Crystal record: Ta11Ru (Immm)

The starting structure is a guess, made by putting other elements into another crystal's structure, and relaxing or resizing it with learned potentials.

The geometry is from r2SCAN (our DFT code, 500 eV cutoff) under symmetry constraints. Single-point runs followed with the hybrid HSE06 (our DFT code). Values from PBEsol (our DFT code) and the machine-learned potential SevenNet-0 follow a separate relaxation.

Computing times, on virtual CPUs of a shared Intel Xeon server
Method | k-points | One run
r2SCAN (our DFT code) | 7×7×7 | 2.2 min on 2 CPUs
r2SCAN (VASP) | 7×7×7 | not given
PBEsol (our DFT code) | 7×7×7 | 2.7 min on 1 CPU
r2SCAN+SOC (our DFT code) | 7×7×7 | 4.8 min on 4 CPUs
HSE06 (our DFT code) | 7×7×7 | 81 s on 16 CPUs
HISS (our DFT code) | 7×7×7 | 4.5 min on 16 CPUs
SevenNet-0 | n/a | under 1 s on 1 CPU
One run is the wall time to compute the 12-atom cell from scratch, at fixed geometry with those k-points, plus any analysis of its bands, orbitals and charges, which differs between methods.

HSE06 tends to make a metal's bands too wide and its moments too large, so a GGA is often nearer to measurement. The density of states is a broadened average over interpolated bands, and can be 20% or more from the value at the Fermi level itself.

Property | r2SCAN | HSE06 | PBEsol | SevenNet-0
Formation energy (eV/atom) | −0.098 | n/a | −0.087 | −0.083
Volume per atom (Å³) | 17.57 | n/a | 17.23 | 17.87
Bulk modulus (GPa) | n/a | n/a | 217 | 206
Density of states within 0.4 eV of E_F (states/eV per atom) | 1.01 | 0.85 | 1.04 | n/a
Shear modulus (GPa) | n/a | n/a | 72 | 19
Debye temperature from elasticity (K) | n/a | n/a | 268 | 140
Highest phonon at Γ (cm⁻¹) | n/a | n/a | 184 | 121

It has no band gap in r2SCAN, and the states at the Fermi level are mainly Ta d. It has none in HSE06 or HISS either.

At 0 K, PBEsol finds no imaginary vibration at the zone centre.

data_Ta11Ru
_symmetry_space_group_name_H-M 'Immm'
_symmetry_Int_Tables_number 71
_cell_length_a 4.632
_cell_length_b 6.585
_cell_length_c 13.828
_cell_angle_alpha 90
_cell_angle_beta 90
_cell_angle_gamma 90
loop_
_atom_site_label
_atom_site_fract_x
_atom_site_fract_y
_atom_site_fract_z
Ru1 0 0.5 0
Ta1 0 0 0
Ta2 0 0.2417 0.5
Ta3 0 0 0.3294
Ta4 0.5 0 0.1644
Ta5 0 0.2541 0.1634